Relaxed structures: LaCu4AsP2

One point defect at a time was put into LaCu4AsP2: P-on-Cu antisite; Cu-on-La antisite; Cu interstitial. The perfect cell has 32 atoms. Its lattice was held, and the atoms relaxed.

LaCu4AsP2 (P4/nmm), relaxed in r2SCAN:
{"group": "P4/nmm", "origin": 2, "cell": {"a": 5.88, "c": 7.386}, "sites": [["As", "2c", 0.25, 0.25, 0.4645], ["Cu", "8j", 0.0261, 0.0261, 0.6822], ["La", "2c", 0.25, 0.25, 0.0266], ["P", "4f", 0.25, 0.75, 0.1549]]}

LaCu4AsP2 (P4/nmm), relaxed in PBEsol:
{"group": "P4/nmm", "origin": 2, "cell": {"a": 5.818, "c": 7.319}, "sites": [["As", "2c", 0.25, 0.25, 0.5366], ["Cu", "8j", 0.025, 0.025, 0.3171], ["La", "2c", 0.25, 0.25, 0.976], ["P", "4f", 0.25, 0.75, 0.1555]]}

LaCu4AsP2 (P4/nmm), relaxed in r2SCAN+D3(BJ)-ATM:
{"group": "P4/nmm", "origin": 2, "cell": {"a": 5.852, "c": 7.35}, "sites": [["As", "2c", 0.25, 0.25, 0.5356], ["Cu", "8j", 0.0257, 0.0257, 0.318], ["La", "2c", 0.25, 0.25, 0.9743], ["P", "4f", 0.25, 0.75, 0.1551]]}

A neutral P-on-Cu antisite in LaCu4AsP2 (P4/nmm), 32-atom cell, relaxed in r2SCAN:
32
Lattice="-5.8795 5.8795 0 -5.8795 -5.8795 0 5.8795 0 7.3855" pbc="T T T"
La -8.917 -0.087 0.044
La -2.942 -0.027 0.205
P -2.938 -2.992 1.135
P -5.905 -0.047 1.162
P -2.922 2.872 1.166
P -0.015 -0.062 1.303
Cu -7.231 -1.671 2.32
Cu -1.295 -1.736 2.35
Cu -7.21 1.565 2.269
Cu -4.578 1.575 2.284
Cu -4.518 -4.289 2.351
Cu -4.528 -1.635 2.362
Cu -1.317 1.589 2.354
Cu -4.512 4.197 2.379
As -8.822 -0.023 3.427
As -2.803 -0.047 3.452
As 0.007 -3.034 3.95
As 0.001 2.856 3.945
Cu -4.043 1.556 4.849
P -4.897 -0.789 4.922
Cu -1.728 -4.456 4.978
Cu -1.509 -1.39 5.027
Cu 1.653 -1.367 5.033
Cu -1.532 4.642 4.973
Cu -1.535 1.242 5.066
Cu 1.635 1.324 5.05
P -2.844 2.967 6.242
P -2.89 -2.956 6.302
P 0.056 -0.019 6.265
P -6.106 0.177 6.432
La 0.084 3.003 7.119
La 0.027 -2.942 7.209

A neutral P-on-Cu antisite in LaCu4AsP2 (P4/nmm), 32-atom cell, relaxed in PBEsol:
32
Lattice="-5.8184 5.8184 0 -5.8184 -5.8184 0 5.8184 0 7.3193" pbc="T T T"
La -8.799 -0.075 0.083
La -2.893 -0.016 0.176
P -2.901 -2.944 1.124
P -2.892 2.861 1.147
P -5.825 -0.038 1.161
P -0.015 -0.037 1.263
Cu -7.119 1.565 2.249
Cu -4.466 -4.235 2.324
Cu -1.29 -1.69 2.322
Cu -7.138 -1.648 2.314
Cu -4.485 -1.617 2.341
Cu -4.492 1.554 2.29
Cu -1.325 1.576 2.308
Cu -4.471 4.171 2.344
As -8.715 -0.017 3.375
As -2.792 -0.035 3.411
As 0.022 -2.976 3.913
As -0.036 2.756 3.928
P -4.806 -0.914 4.79
Cu -1.674 -4.417 4.944
Cu -4.121 1.437 4.934
Cu -1.516 4.583 4.943
Cu -1.499 -1.37 4.996
Cu 1.613 -1.329 4.987
Cu 1.639 1.306 5.011
Cu -1.591 1.238 5.06
P -2.866 -2.911 6.222
P 0.046 0.002 6.207
P -2.838 2.948 6.174
P -5.962 0.185 6.296
La 0.084 2.975 7.069
La 0.024 -2.894 7.162

A neutral Cu-on-La antisite in LaCu4AsP2 (P4/nmm), 32-atom cell, relaxed in r2SCAN:
32
Lattice="-5.8795 5.8795 0 -5.8795 -5.8795 0 5.8795 0 7.3855" pbc="T T T"
La -2.996 0.049 0.161
P -3.032 -2.847 1.094
Cu -8.366 -0.457 1.078
P -6.008 0.043 1.095
P -0.085 0.074 1.088
P -2.992 3.038 1.106
Cu -4.227 -4.599 2.026
Cu -1.37 -1.572 2.296
Cu -4.608 -1.506 2.338
Cu -7.418 1.631 2.253
Cu -1.407 1.624 2.342
Cu -4.627 1.652 2.312
Cu -4.565 4.462 2.252
Cu -7.124 -1.753 2.569
As -3.002 0.054 3.43
As -8.753 -0.068 3.587
As -0.055 -2.889 3.846
As 0.139 2.802 3.884
Cu -1.613 -4.459 5.04
Cu 1.52 -1.335 5.04
Cu -1.694 -1.252 5.068
Cu -4.289 -1.233 5.083
Cu -4.29 1.346 5.088
Cu -1.711 1.345 5.08
Cu 1.648 1.289 5.072
Cu -1.537 4.468 5.091
P -2.991 -2.871 6.196
P -0.07 0.046 6.189
P -5.916 0.05 6.199
P -2.996 2.967 6.204
La -0.051 -2.895 7.236
La -0.026 2.959 7.175

A neutral Cu-on-La antisite in LaCu4AsP2 (P4/nmm), 32-atom cell, relaxed in PBEsol:
32
Lattice="-5.8184 5.8184 0 -5.8184 -5.8184 0 5.8184 0 7.3193" pbc="T T T"
La -2.965 0.05 0.147
Cu -8.295 -0.452 1
P -2.995 -2.815 1.095
P -5.946 0.038 1.099
P -0.081 0.063 1.085
P -2.958 2.995 1.114
Cu -4.211 -4.525 2.042
Cu -7.334 1.607 2.233
Cu -4.513 4.401 2.237
Cu -4.548 -1.491 2.307
Cu -1.361 -1.549 2.281
Cu -4.584 1.631 2.29
Cu -1.382 1.598 2.309
Cu -7.05 -1.725 2.523
As -2.97 0.058 3.393
As -8.651 -0.08 3.538
As -0.058 -2.857 3.837
As 0.149 2.766 3.853
Cu -1.598 -4.419 5.005
Cu 1.511 -1.32 5.004
Cu -4.264 -1.23 5.029
Cu -1.68 -1.234 5.037
Cu -4.255 1.342 5.039
Cu 1.637 1.271 5.027
Cu -1.681 1.355 5.025
Cu -1.512 4.41 5.046
P -2.965 -2.84 6.139
P -5.855 0.052 6.141
P -0.069 0.052 6.128
P -2.967 2.937 6.149
La -0.024 2.927 7.131
La -0.055 -2.861 7.175

A neutral Cu interstitial in LaCu4AsP2 (P4/nmm), 32-atom cell, relaxed in r2SCAN:
{"group": "I-42m", "cell": {"a": 8.315, "c": 14.771}, "sites": [["As", "8i", 0.248, 0.248, 0.4812], ["Cu", "2a", 0, 0, 0], ["Cu", "16j", 0.0277, 0.255, 0.0923], ["Cu", "16j", 0.0279, 0.251, 0.5916], ["La", "8i", 0.2499, 0.2499, 0.2639], ["P", "4e", 0, 0, 0.1752], ["P", "4e", 0, 0, 0.3309], ["P", "8h", 0, 0.5, 0.1734]]}

A neutral Cu interstitial in LaCu4AsP2 (P4/nmm), 32-atom cell, relaxed in PBEsol:
{"group": "I-42m", "cell": {"a": 8.229, "c": 14.639}, "sites": [["As", "8i", 0.2479, 0.2479, 0.4802], ["Cu", "2a", 0, 0, 0], ["Cu", "16j", 0.027, 0.255, 0.0929], ["Cu", "16j", 0.0273, 0.2512, 0.5918], ["La", "8i", 0.2499, 0.2499, 0.2629], ["P", "4e", 0, 0, 0.1749], ["P", "4e", 0, 0, 0.3313], ["P", "8h", 0, 0.5, 0.1731]]}

A neutral Cu interstitial in LaCu4AsP2 (P4/nmm), 32-atom cell, relaxed in r2SCAN+D3(BJ)-ATM:
{"group": "I-42m", "cell": {"a": 8.276, "c": 14.701}, "sites": [["As", "8i", 0.2481, 0.2481, 0.4811], ["Cu", "2a", 0, 0, 0], ["Cu", "16j", 0.0274, 0.2552, 0.0923], ["Cu", "16j", 0.0275, 0.251, 0.5915], ["La", "8i", 0.25, 0.25, 0.2635], ["P", "4e", 0, 0, 0.1751], ["P", "4e", 0, 0, 0.3309], ["P", "8h", 0, 0.5, 0.1733]]}
